Relaxed crystal structures

Hf2SiN (P63/mmc), relaxed in r2SCAN:
{"group": "P6_3/mmc", "cell": {"a": 3.2, "c": 13.306}, "sites": [["Hf", "4f", "1/3", "2/3", 0.5963], ["Si", "2c", "1/3", "2/3", 0.25], ["N", "2a", 0, 0, 0]]}

Hf2SnN (P63/mmc), relaxed in LDA:
{"group": "P6_3/mmc", "cell": {"a": 3.207, "c": 14.271}, "sites": [["Hf", "4f", "1/3", "2/3", 0.586], ["Sn", "2c", "1/3", "2/3", 0.25], ["N", "2a", 0, 0, 0]]}

Zr2SiN (P63/mmc), relaxed in r2SCAN:
{"group": "P6_3/mmc", "cell": {"a": 3.26, "c": 13.448}, "sites": [["Zr", "4f", "1/3", "2/3", 0.5954], ["Si", "2c", "1/3", "2/3", 0.25], ["N", "2a", 0, 0, 0]]}
